Relaxed surfaces of Li2Mg3Mo5N10 (R3m)

Miller indices refer to the conventional cell with roughly a = 2.9 Å, c = 78.8 Å. A slab's termination, or an adsorbate's site, needn't be the most stable one. Unless it was free, the lattice is the bulk crystal's, which may come from another functional.

A (0001) slab (4 Li, 6 Mg, 10 Mo and 20 N atoms), relaxed in r2SCAN with the first 30 atoms held:
40
Lattice="2.9092 0 0 0 5.0388 0 0 0 40.8433" pbc="T T F"
N 0 1.68 11.183
N 1.455 4.199 11.183
Mg 0 0 12.5
Mg 1.455 2.519 12.5
N 1.455 0.84 13.873
N 0 3.359 13.873
Mo 0 1.68 15.151
Mo 1.455 4.199 15.151
N 1.455 0.84 16.43
N 0 3.359 16.43
Mg 0 0 17.801
Mg 1.455 2.519 17.801
N 0 1.68 19.119
N 1.455 4.199 19.119
Mo 1.455 0.84 20.425
Mo 0 3.359 20.425
N 0 1.68 21.613
N 1.455 4.199 21.613
Li 0 0 22.96
Li 1.455 2.519 22.96
N 1.455 0.84 24.493
N 0 3.359 24.493
Mo 0 0 25.675
Mo 1.455 2.519 25.675
N 1.455 0.84 26.978
N 0 3.359 26.978
Mg 0 1.68 28.321
Mg 1.455 4.199 28.321
N 0 0 29.672
N 1.455 2.519 29.672
Li 0 5.029 7.677
N 0 1.655 8.724
N 1.455 4.206 8.662
Mo 1.455 0.849 9.885
Mo 0 3.344 9.864
Mo 1.455 0.831 30.964
Mo 0 3.375 30.983
N 0 0.026 32.123
N 1.455 2.514 32.185
Li 0 1.693 33.171

A (0001) slab with H added as an adsorbate (1 H, 8 Li, 12 Mg, 20 Mo and 40 N atoms), relaxed in r2SCAN with the first 70 atoms held:
81
Lattice="2.9092 5.0388 0 -2.9092 5.0388 0 0 0 40.8433" pbc="T T F"
Li 0 5.029 6.427
Li 0 10.067 6.427
N -1.455 4.206 7.412
N 1.455 4.206 7.412
N 0 1.655 7.474
N 0 6.694 7.474
Mo 0 3.344 8.614
Mo -1.455 5.887 8.635
Mo 1.455 5.887 8.635
Mo 0 8.383 8.614
N 0 1.68 9.933
N -1.455 4.199 9.933
N 1.455 4.199 9.933
N 0 6.718 9.933
Mg 0 0 11.25
Mg -1.455 2.519 11.25
Mg 1.455 2.519 11.25
Mg 0 5.039 11.25
N 0 3.359 12.623
N -1.455 5.879 12.623
N 1.455 5.879 12.623
N 0 8.398 12.623
Mo 0 1.68 13.901
Mo -1.455 4.199 13.901
Mo 1.455 4.199 13.901
Mo 0 6.718 13.901
N 0 3.359 15.18
N -1.455 5.879 15.18
N 1.455 5.879 15.18
N 0 8.398 15.18
Mg 0 0 16.551
Mg -1.455 2.519 16.551
Mg 1.455 2.519 16.551
Mg 0 5.039 16.551
N 0 1.68 17.869
N -1.455 4.199 17.869
N 1.455 4.199 17.869
N 0 6.718 17.869
Mo 0 3.359 19.175
Mo -1.455 5.879 19.175
Mo 1.455 5.879 19.175
Mo 0 8.398 19.175
N 0 1.68 20.363
N -1.455 4.199 20.363
N 1.455 4.199 20.363
N 0 6.718 20.363
Li 0 0 21.71
Li -1.455 2.519 21.71
Li 1.455 2.519 21.71
Li 0 5.039 21.71
N 0 3.359 23.243
N -1.455 5.879 23.243
N 1.455 5.879 23.243
N 0 8.398 23.243
Mo 0 0 24.425
Mo -1.455 2.519 24.425
Mo 1.455 2.519 24.425
Mo 0 5.039 24.425
N 0 3.359 25.728
N -1.455 5.879 25.728
N 1.455 5.879 25.728
N 0 8.398 25.728
Mg 0 1.68 27.071
Mg -1.455 4.199 27.071
Mg 1.455 4.199 27.071
Mg 0 6.718 27.071
N 0 0 28.422
N -1.455 2.519 28.422
N 1.455 2.519 28.422
N 0 5.039 28.422
Mo 0 3.36 29.68
Mo -1.443 5.884 29.706
Mo 1.443 5.884 29.706
Mo 0 8.386 29.704
N 0 -0.001 30.898
N -1.44 2.528 30.933
N 1.44 2.528 30.933
N 0 5.023 30.935
Li 0 6.721 31.895
H 0 10.074 31.909
Li 0 3.354 32.102

A (0001) slab with H added as an adsorbate (1 H, 8 Li, 12 Mg, 20 Mo and 40 N atoms), relaxed in r2SCAN with the first 70 atoms held:
81
Lattice="2.9092 5.0388 0 -2.9092 5.0388 0 0 0 40.8433" pbc="T T F"
Li 0 1.693 6.422
Li 0 6.732 6.422
N -1.455 7.553 7.408
N 1.455 7.553 7.408
N 0 0.026 7.47
N 0 5.064 7.47
Mo 0 3.375 8.61
Mo -1.455 5.87 8.629
Mo 1.455 5.87 8.629
Mo 0 8.414 8.61
N 0 0 9.922
N -1.455 2.519 9.922
N 1.455 2.519 9.922
N 0 5.039 9.922
Mg 0 1.68 11.272
Mg -1.455 4.199 11.272
Mg 1.455 4.199 11.272
Mg 0 6.718 11.272
N 0 3.359 12.615
N -1.455 5.879 12.615
N 1.455 5.879 12.615
N 0 8.398 12.615
Mo 0 0 13.919
Mo -1.455 2.519 13.919
Mo 1.455 2.519 13.919
Mo 0 5.039 13.919
N 0 3.359 15.1
N -1.455 5.879 15.1
N 1.455 5.879 15.1
N 0 8.398 15.1
Li 0 0 16.634
Li -1.455 2.519 16.634
Li 1.455 2.519 16.634
Li 0 5.039 16.634
N 0 1.68 17.981
N -1.455 4.199 17.981
N 1.455 4.199 17.981
N 0 6.718 17.981
Mo 0 3.359 19.169
Mo -1.455 5.879 19.169
Mo 1.455 5.879 19.169
Mo 0 8.398 19.169
N 0 1.68 20.475
N -1.455 4.199 20.475
N 1.455 4.199 20.475
N 0 6.718 20.475
Mg 0 0 21.793
Mg -1.455 2.519 21.793
Mg 1.455 2.519 21.793
Mg 0 5.039 21.793
N 0 3.359 23.164
N -1.455 5.879 23.164
N 1.455 5.879 23.164
N 0 8.398 23.164
Mo 0 1.68 24.443
Mo -1.455 4.199 24.443
Mo 1.455 4.199 24.443
Mo 0 6.718 24.443
N 0 3.359 25.721
N -1.455 5.879 25.721
N 1.455 5.879 25.721
N 0 8.398 25.721
Mg 0 0 27.094
Mg -1.455 2.519 27.094
Mg 1.455 2.519 27.094
Mg 0 5.039 27.094
N 0 1.68 28.41
N -1.455 4.199 28.41
N 1.455 4.199 28.41
N 0 6.718 28.41
Mo 0 3.372 29.703
Mo -1.445 5.873 29.705
Mo 1.445 5.873 29.705
Mo 0 8.397 29.679
N 0 1.681 30.898
N -1.47 4.19 30.931
N 1.47 4.19 30.931
N 0 6.735 30.931
H 0 1.682 31.909
Li 0 5.038 31.895
Li 0 8.4 32.097

A (0001) slab with Cl added as an adsorbate (1 Cl, 8 Li, 12 Mg, 20 Mo and 40 N atoms), relaxed in r2SCAN with the first 70 atoms held:
81
Lattice="2.9092 5.0388 0 -2.9092 5.0388 0 0 0 40.8433" pbc="T T F"
Li 0 1.693 6.422
Li 0 6.732 6.422
N -1.455 7.553 7.408
N 1.455 7.553 7.408
N 0 0.026 7.47
N 0 5.064 7.47
Mo 0 3.375 8.61
Mo -1.455 5.87 8.629
Mo 1.455 5.87 8.629
Mo 0 8.414 8.61
N 0 0 9.922
N -1.455 2.519 9.922
N 1.455 2.519 9.922
N 0 5.039 9.922
Mg 0 1.68 11.272
Mg -1.455 4.199 11.272
Mg 1.455 4.199 11.272
Mg 0 6.718 11.272
N 0 3.359 12.615
N -1.455 5.879 12.615
N 1.455 5.879 12.615
N 0 8.398 12.615
Mo 0 0 13.919
Mo -1.455 2.519 13.919
Mo 1.455 2.519 13.919
Mo 0 5.039 13.919
N 0 3.359 15.1
N -1.455 5.879 15.1
N 1.455 5.879 15.1
N 0 8.398 15.1
Li 0 0 16.634
Li -1.455 2.519 16.634
Li 1.455 2.519 16.634
Li 0 5.039 16.634
N 0 1.68 17.981
N -1.455 4.199 17.981
N 1.455 4.199 17.981
N 0 6.718 17.981
Mo 0 3.359 19.169
Mo -1.455 5.879 19.169
Mo 1.455 5.879 19.169
Mo 0 8.398 19.169
N 0 1.68 20.475
N -1.455 4.199 20.475
N 1.455 4.199 20.475
N 0 6.718 20.475
Mg 0 0 21.793
Mg -1.455 2.519 21.793
Mg 1.455 2.519 21.793
Mg 0 5.039 21.793
N 0 3.359 23.164
N -1.455 5.879 23.164
N 1.455 5.879 23.164
N 0 8.398 23.164
Mo 0 1.68 24.443
Mo -1.455 4.199 24.443
Mo 1.455 4.199 24.443
Mo 0 6.718 24.443
N 0 3.359 25.721
N -1.455 5.879 25.721
N 1.455 5.879 25.721
N 0 8.398 25.721
Mg 0 0 27.094
Mg -1.455 2.519 27.094
Mg 1.455 2.519 27.094
Mg 0 5.039 27.094
N 0 1.68 28.41
N -1.455 4.199 28.41
N 1.455 4.199 28.41
N 0 6.718 28.41
Mo -0.003 3.359 29.715
Mo -1.45 5.882 29.749
Mo 1.448 5.884 29.746
Mo 0 8.391 29.742
N -0.019 6.72 30.83
N -0.011 1.689 30.905
N -1.461 4.198 30.903
N 1.434 4.197 30.856
Li 2.837 4.972 32.277
Li 0.107 3.387 32.45
Cl 1.672 3.988 33.905

A (0001) slab with Cl added as an adsorbate (1 Cl, 8 Li, 12 Mg, 20 Mo and 40 N atoms), relaxed in r2SCAN with the first 70 atoms held:
81
Lattice="2.9092 5.0388 0 -2.9092 5.0388 0 0 0 40.8433" pbc="T T F"
Li 0 5.029 6.427
Li 0 10.067 6.427
N -1.455 4.206 7.412
N 1.455 4.206 7.412
N 0 1.655 7.474
N 0 6.694 7.474
Mo 0 3.344 8.614
Mo -1.455 5.887 8.635
Mo 1.455 5.887 8.635
Mo 0 8.383 8.614
N 0 1.68 9.933
N -1.455 4.199 9.933
N 1.455 4.199 9.933
N 0 6.718 9.933
Mg 0 0 11.25
Mg -1.455 2.519 11.25
Mg 1.455 2.519 11.25
Mg 0 5.039 11.25
N 0 3.359 12.623
N -1.455 5.879 12.623
N 1.455 5.879 12.623
N 0 8.398 12.623
Mo 0 1.68 13.901
Mo -1.455 4.199 13.901
Mo 1.455 4.199 13.901
Mo 0 6.718 13.901
N 0 3.359 15.18
N -1.455 5.879 15.18
N 1.455 5.879 15.18
N 0 8.398 15.18
Mg 0 0 16.551
Mg -1.455 2.519 16.551
Mg 1.455 2.519 16.551
Mg 0 5.039 16.551
N 0 1.68 17.869
N -1.455 4.199 17.869
N 1.455 4.199 17.869
N 0 6.718 17.869
Mo 0 3.359 19.175
Mo -1.455 5.879 19.175
Mo 1.455 5.879 19.175
Mo 0 8.398 19.175
N 0 1.68 20.363
N -1.455 4.199 20.363
N 1.455 4.199 20.363
N 0 6.718 20.363
Li 0 0 21.71
Li -1.455 2.519 21.71
Li 1.455 2.519 21.71
Li 0 5.039 21.71
N 0 3.359 23.243
N -1.455 5.879 23.243
N 1.455 5.879 23.243
N 0 8.398 23.243
Mo 0 0 24.425
Mo -1.455 2.519 24.425
Mo 1.455 2.519 24.425
Mo 0 5.039 24.425
N 0 3.359 25.728
N -1.455 5.879 25.728
N 1.455 5.879 25.728
N 0 8.398 25.728
Mg 0 1.68 27.071
Mg -1.455 4.199 27.071
Mg 1.455 4.199 27.071
Mg 0 6.718 27.071
N 0 0 28.422
N -1.455 2.519 28.422
N 1.455 2.519 28.422
N 0 5.039 28.422
Mo -0.003 3.361 29.721
Mo -1.461 5.874 29.749
Mo 0.001 8.406 29.749
Mo 1.459 5.876 29.757
N 2.894 5.052 30.833
N -1.459 2.528 30.91
N 1.436 2.534 30.86
N -0.01 5.038 30.906
Li -0.091 6.77 32.28
Li 0.085 3.291 32.455
Cl -1.378 7.525 33.929

A (0001) slab with Cl added as an adsorbate (1 Cl, 8 Li, 12 Mg, 20 Mo and 40 N atoms), relaxed in r2SCAN with the first 70 atoms held:
81
Lattice="2.9092 5.0388 0 -2.9092 5.0388 0 0 0 40.8433" pbc="T T F"
Li 0 1.693 6.422
Li 0 6.732 6.422
N -1.455 7.553 7.408
N 1.455 7.553 7.408
N 0 0.026 7.47
N 0 5.064 7.47
Mo 0 3.375 8.61
Mo -1.455 5.87 8.629
Mo 1.455 5.87 8.629
Mo 0 8.414 8.61
N 0 0 9.922
N -1.455 2.519 9.922
N 1.455 2.519 9.922
N 0 5.039 9.922
Mg 0 1.68 11.272
Mg -1.455 4.199 11.272
Mg 1.455 4.199 11.272
Mg 0 6.718 11.272
N 0 3.359 12.615
N -1.455 5.879 12.615
N 1.455 5.879 12.615
N 0 8.398 12.615
Mo 0 0 13.919
Mo -1.455 2.519 13.919
Mo 1.455 2.519 13.919
Mo 0 5.039 13.919
N 0 3.359 15.1
N -1.455 5.879 15.1
N 1.455 5.879 15.1
N 0 8.398 15.1
Li 0 0 16.634
Li -1.455 2.519 16.634
Li 1.455 2.519 16.634
Li 0 5.039 16.634
N 0 1.68 17.981
N -1.455 4.199 17.981
N 1.455 4.199 17.981
N 0 6.718 17.981
Mo 0 3.359 19.169
Mo -1.455 5.879 19.169
Mo 1.455 5.879 19.169
Mo 0 8.398 19.169
N 0 1.68 20.475
N -1.455 4.199 20.475
N 1.455 4.199 20.475
N 0 6.718 20.475
Mg 0 0 21.793
Mg -1.455 2.519 21.793
Mg 1.455 2.519 21.793
Mg 0 5.039 21.793
N 0 3.359 23.164
N -1.455 5.879 23.164
N 1.455 5.879 23.164
N 0 8.398 23.164
Mo 0 1.68 24.443
Mo -1.455 4.199 24.443
Mo 1.455 4.199 24.443
Mo 0 6.718 24.443
N 0 3.359 25.721
N -1.455 5.879 25.721
N 1.455 5.879 25.721
N 0 8.398 25.721
Mg 0 0 27.094
Mg -1.455 2.519 27.094
Mg 1.455 2.519 27.094
Mg 0 5.039 27.094
N 0 1.68 28.41
N -1.455 4.199 28.41
N 1.455 4.199 28.41
N 0 6.718 28.41
Mo 0 3.353 29.725
Mo 0 8.397 29.716
Mo -1.459 5.88 29.753
Mo 1.459 5.88 29.753
N 0 1.677 30.827
N -1.464 4.179 30.882
N 1.464 4.179 30.882
N 0 6.714 30.911
Li 0 4.741 32.268
Li 0 8.184 32.47
Cl 0 2.958 33.618

A (0001) slab (8 Li, 12 Mg, 20 Mo and 40 N atoms), relaxed in r2SCAN with the first 70 atoms held:
80
Lattice="2.9092 5.0388 0 -2.9092 5.0388 0 0 0 40.8433" pbc="T T F"
Li 0 5.029 6.427
Li 0 10.067 6.427
N -1.455 4.206 7.412
N 1.455 4.206 7.412
N 0 1.655 7.474
N 0 6.694 7.474
Mo 0 3.344 8.614
Mo -1.455 5.887 8.635
Mo 1.455 5.887 8.635
Mo 0 8.383 8.614
N 0 1.68 9.933
N -1.455 4.199 9.933
N 1.455 4.199 9.933
N 0 6.718 9.933
Mg 0 0 11.25
Mg -1.455 2.519 11.25
Mg 1.455 2.519 11.25
Mg 0 5.039 11.25
N 0 3.359 12.623
N -1.455 5.879 12.623
N 1.455 5.879 12.623
N 0 8.398 12.623
Mo 0 1.68 13.901
Mo -1.455 4.199 13.901
Mo 1.455 4.199 13.901
Mo 0 6.718 13.901
N 0 3.359 15.18
N -1.455 5.879 15.18
N 1.455 5.879 15.18
N 0 8.398 15.18
Mg 0 0 16.551
Mg -1.455 2.519 16.551
Mg 1.455 2.519 16.551
Mg 0 5.039 16.551
N 0 1.68 17.869
N -1.455 4.199 17.869
N 1.455 4.199 17.869
N 0 6.718 17.869
Mo 0 3.359 19.175
Mo -1.455 5.879 19.175
Mo 1.455 5.879 19.175
Mo 0 8.398 19.175
N 0 1.68 20.363
N -1.455 4.199 20.363
N 1.455 4.199 20.363
N 0 6.718 20.363
Li 0 0 21.71
Li -1.455 2.519 21.71
Li 1.455 2.519 21.71
Li 0 5.039 21.71
N 0 3.359 23.243
N -1.455 5.879 23.243
N 1.455 5.879 23.243
N 0 8.398 23.243
Mo 0 0 24.425
Mo -1.455 2.519 24.425
Mo 1.455 2.519 24.425
Mo 0 5.039 24.425
N 0 3.359 25.728
N -1.455 5.879 25.728
N 1.455 5.879 25.728
N 0 8.398 25.728
Mg 0 1.68 27.071
Mg -1.455 4.199 27.071
Mg 1.455 4.199 27.071
Mg 0 6.718 27.071
N 0 0 28.422
N -1.455 2.519 28.422
N 1.455 2.519 28.422
N 0 5.039 28.422
Mo 0 3.359 29.681
Mo -1.468 5.871 29.736
Mo 1.468 5.871 29.737
Mo 0 8.414 29.736
N -0.001 0 30.837
N -1.428 2.535 30.935
N 1.428 2.535 30.935
N 0 5.008 30.935
Li -0.002 6.719 31.921
Li -0.001 3.36 32.113

A (0001) slab (8 Li, 12 Mg, 20 Mo and 40 N atoms), relaxed in r2SCAN with the first 70 atoms held:
80
Lattice="2.9092 5.0388 0 -2.9092 5.0388 0 0 0 40.8433" pbc="T T F"
Li 0 1.693 6.422
Li 0 6.732 6.422
N -1.455 7.553 7.408
N 1.455 7.553 7.408
N 0 0.026 7.47
N 0 5.064 7.47
Mo 0 3.375 8.61
Mo -1.455 5.87 8.629
Mo 1.455 5.87 8.629
Mo 0 8.414 8.61
N 0 0 9.922
N -1.455 2.519 9.922
N 1.455 2.519 9.922
N 0 5.039 9.922
Mg 0 1.68 11.272
Mg -1.455 4.199 11.272
Mg 1.455 4.199 11.272
Mg 0 6.718 11.272
N 0 3.359 12.615
N -1.455 5.879 12.615
N 1.455 5.879 12.615
N 0 8.398 12.615
Mo 0 0 13.919
Mo -1.455 2.519 13.919
Mo 1.455 2.519 13.919
Mo 0 5.039 13.919
N 0 3.359 15.1
N -1.455 5.879 15.1
N 1.455 5.879 15.1
N 0 8.398 15.1
Li 0 0 16.634
Li -1.455 2.519 16.634
Li 1.455 2.519 16.634
Li 0 5.039 16.634
N 0 1.68 17.981
N -1.455 4.199 17.981
N 1.455 4.199 17.981
N 0 6.718 17.981
Mo 0 3.359 19.169
Mo -1.455 5.879 19.169
Mo 1.455 5.879 19.169
Mo 0 8.398 19.169
N 0 1.68 20.475
N -1.455 4.199 20.475
N 1.455 4.199 20.475
N 0 6.718 20.475
Mg 0 0 21.793
Mg -1.455 2.519 21.793
Mg 1.455 2.519 21.793
Mg 0 5.039 21.793
N 0 3.359 23.164
N -1.455 5.879 23.164
N 1.455 5.879 23.164
N 0 8.398 23.164
Mo 0 1.68 24.443
Mo -1.455 4.199 24.443
Mo 1.455 4.199 24.443
Mo 0 6.718 24.443
N 0 3.359 25.721
N -1.455 5.879 25.721
N 1.455 5.879 25.721
N 0 8.398 25.721
Mg 0 0 27.094
Mg -1.455 2.519 27.094
Mg 1.455 2.519 27.094
Mg 0 5.039 27.094
N 0 1.68 28.41
N -1.455 4.199 28.41
N 1.455 4.199 28.41
N 0 6.718 28.41
Mo -0.001 3.359 29.677
Mo -1.44 5.888 29.734
Mo 1.44 5.887 29.731
Mo 0 8.381 29.731
N 0 6.718 30.836
N -0.001 1.707 30.931
N -1.432 4.185 30.931
N 1.429 4.185 30.931
Li 2.906 5.036 31.92
Li 0.001 3.359 32.106

A (0001) slab (8 Li, 12 Mg, 20 Mo and 40 N atoms), relaxed in HSE06+D4 with the first 70 atoms held:
80
Lattice="2.9092 5.0388 0 -2.9092 5.0388 0 0 0 40.8433" pbc="T T F"
Li 0 5.029 6.427
Li 0 10.067 6.427
N -1.455 4.206 7.412
N 1.455 4.206 7.412
N 0 1.655 7.474
N 0 6.694 7.474
Mo 0 3.344 8.614
Mo -1.455 5.887 8.635
Mo 1.455 5.887 8.635
Mo 0 8.383 8.614
N 0 1.68 9.933
N -1.455 4.199 9.933
N 1.455 4.199 9.933
N 0 6.718 9.933
Mg 0 0 11.25
Mg -1.455 2.519 11.25
Mg 1.455 2.519 11.25
Mg 0 5.039 11.25
N 0 3.359 12.623
N -1.455 5.879 12.623
N 1.455 5.879 12.623
N 0 8.398 12.623
Mo 0 1.68 13.901
Mo -1.455 4.199 13.901
Mo 1.455 4.199 13.901
Mo 0 6.718 13.901
N 0 3.359 15.18
N -1.455 5.879 15.18
N 1.455 5.879 15.18
N 0 8.398 15.18
Mg 0 0 16.551
Mg -1.455 2.519 16.551
Mg 1.455 2.519 16.551
Mg 0 5.039 16.551
N 0 1.68 17.869
N -1.455 4.199 17.869
N 1.455 4.199 17.869
N 0 6.718 17.869
Mo 0 3.359 19.175
Mo -1.455 5.879 19.175
Mo 1.455 5.879 19.175
Mo 0 8.398 19.175
N 0 1.68 20.363
N -1.455 4.199 20.363
N 1.455 4.199 20.363
N 0 6.718 20.363
Li 0 0 21.71
Li -1.455 2.519 21.71
Li 1.455 2.519 21.71
Li 0 5.039 21.71
N 0 3.359 23.243
N -1.455 5.879 23.243
N 1.455 5.879 23.243
N 0 8.398 23.243
Mo 0 0 24.425
Mo -1.455 2.519 24.425
Mo 1.455 2.519 24.425
Mo 0 5.039 24.425
N 0 3.359 25.728
N -1.455 5.879 25.728
N 1.455 5.879 25.728
N 0 8.398 25.728
Mg 0 1.68 27.071
Mg -1.455 4.199 27.071
Mg 1.455 4.199 27.071
Mg 0 6.718 27.071
N 0 0 28.422
N -1.455 2.519 28.422
N 1.455 2.519 28.422
N 0 5.039 28.422
Mo 0 3.379 29.705
Mo -1.455 5.87 29.693
Mo 1.455 5.87 29.693
Mo 0 8.418 29.705
N 0 0.032 30.827
N 0 5.071 30.827
N -1.455 7.553 30.895
N 1.455 7.553 30.895
Li 0 1.7 31.872
Li 0 6.738 31.872

A (0001) slab with H added as an adsorbate (1 H, 8 Li, 12 Mg, 20 Mo and 40 N atoms), relaxed in HSE06+D4 with the first 70 atoms held:
81
Lattice="2.9092 5.0388 0 -2.9092 5.0388 0 0 0 40.8433" pbc="T T F"
Li 0 5.029 6.427
Li 0 10.067 6.427
N -1.455 4.206 7.412
N 1.455 4.206 7.412
N 0 1.655 7.474
N 0 6.694 7.474
Mo 0 3.344 8.614
Mo -1.455 5.887 8.635
Mo 1.455 5.887 8.635
Mo 0 8.383 8.614
N 0 1.68 9.933
N -1.455 4.199 9.933
N 1.455 4.199 9.933
N 0 6.718 9.933
Mg 0 0 11.25
Mg -1.455 2.519 11.25
Mg 1.455 2.519 11.25
Mg 0 5.039 11.25
N 0 3.359 12.623
N -1.455 5.879 12.623
N 1.455 5.879 12.623
N 0 8.398 12.623
Mo 0 1.68 13.901
Mo -1.455 4.199 13.901
Mo 1.455 4.199 13.901
Mo 0 6.718 13.901
N 0 3.359 15.18
N -1.455 5.879 15.18
N 1.455 5.879 15.18
N 0 8.398 15.18
Mg 0 0 16.551
Mg -1.455 2.519 16.551
Mg 1.455 2.519 16.551
Mg 0 5.039 16.551
N 0 1.68 17.869
N -1.455 4.199 17.869
N 1.455 4.199 17.869
N 0 6.718 17.869
Mo 0 3.359 19.175
Mo -1.455 5.879 19.175
Mo 1.455 5.879 19.175
Mo 0 8.398 19.175
N 0 1.68 20.363
N -1.455 4.199 20.363
N 1.455 4.199 20.363
N 0 6.718 20.363
Li 0 0 21.71
Li -1.455 2.519 21.71
Li 1.455 2.519 21.71
Li 0 5.039 21.71
N 0 3.359 23.243
N -1.455 5.879 23.243
N 1.455 5.879 23.243
N 0 8.398 23.243
Mo 0 0 24.425
Mo -1.455 2.519 24.425
Mo 1.455 2.519 24.425
Mo 0 5.039 24.425
N 0 3.359 25.728
N -1.455 5.879 25.728
N 1.455 5.879 25.728
N 0 8.398 25.728
Mg 0 1.68 27.071
Mg -1.455 4.199 27.071
Mg 1.455 4.199 27.071
Mg 0 6.718 27.071
N 0 0 28.422
N -1.455 2.519 28.422
N 1.455 2.519 28.422
N 0 5.039 28.422
Mo 0 3.359 29.656
Mo -1.443 5.885 29.68
Mo 1.443 5.885 29.68
Mo 0 8.385 29.68
N 0 0 30.855
N -1.44 2.528 30.893
N 1.44 2.528 30.893
N 0 5.022 30.893
Li 0 6.718 31.836
H 0 -0.001 31.863
Li 0 3.36 32.054

A (0001) slab with Cl added as an adsorbate (1 Cl, 8 Li, 12 Mg, 20 Mo and 40 N atoms), relaxed in HSE06+D4 with the first 70 atoms held:
81
Lattice="2.9092 5.0388 0 -2.9092 5.0388 0 0 0 40.8433" pbc="T T F"
Li 0 1.693 6.422
Li 0 6.732 6.422
N -1.455 7.553 7.408
N 1.455 7.553 7.408
N 0 0.026 7.47
N 0 5.064 7.47
Mo 0 3.375 8.61
Mo -1.455 5.87 8.629
Mo 1.455 5.87 8.629
Mo 0 8.414 8.61
N 0 0 9.922
N -1.455 2.519 9.922
N 1.455 2.519 9.922
N 0 5.039 9.922
Mg 0 1.68 11.272
Mg -1.455 4.199 11.272
Mg 1.455 4.199 11.272
Mg 0 6.718 11.272
N 0 3.359 12.615
N -1.455 5.879 12.615
N 1.455 5.879 12.615
N 0 8.398 12.615
Mo 0 0 13.919
Mo -1.455 2.519 13.919
Mo 1.455 2.519 13.919
Mo 0 5.039 13.919
N 0 3.359 15.1
N -1.455 5.879 15.1
N 1.455 5.879 15.1
N 0 8.398 15.1
Li 0 0 16.634
Li -1.455 2.519 16.634
Li 1.455 2.519 16.634
Li 0 5.039 16.634
N 0 1.68 17.981
N -1.455 4.199 17.981
N 1.455 4.199 17.981
N 0 6.718 17.981
Mo 0 3.359 19.169
Mo -1.455 5.879 19.169
Mo 1.455 5.879 19.169
Mo 0 8.398 19.169
N 0 1.68 20.475
N -1.455 4.199 20.475
N 1.455 4.199 20.475
N 0 6.718 20.475
Mg 0 0 21.793
Mg -1.455 2.519 21.793
Mg 1.455 2.519 21.793
Mg 0 5.039 21.793
N 0 3.359 23.164
N -1.455 5.879 23.164
N 1.455 5.879 23.164
N 0 8.398 23.164
Mo 0 1.68 24.443
Mo -1.455 4.199 24.443
Mo 1.455 4.199 24.443
Mo 0 6.718 24.443
N 0 3.359 25.721
N -1.455 5.879 25.721
N 1.455 5.879 25.721
N 0 8.398 25.721
Mg 0 0 27.094
Mg -1.455 2.519 27.094
Mg 1.455 2.519 27.094
Mg 0 5.039 27.094
N 0 1.68 28.41
N -1.455 4.199 28.41
N 1.455 4.199 28.41
N 0 6.718 28.41
Mo -0.003 3.359 29.693
Mo -1.448 5.883 29.725
Mo 1.448 5.884 29.72
Mo 0.002 8.39 29.716
N 1.449 4.198 30.814
N -0.004 6.72 30.787
N 0.003 1.687 30.861
N -1.453 4.2 30.85
Li 2.861 4.962 32.22
Li 0.219 3.338 32.423
Cl 1.757 3.971 33.853
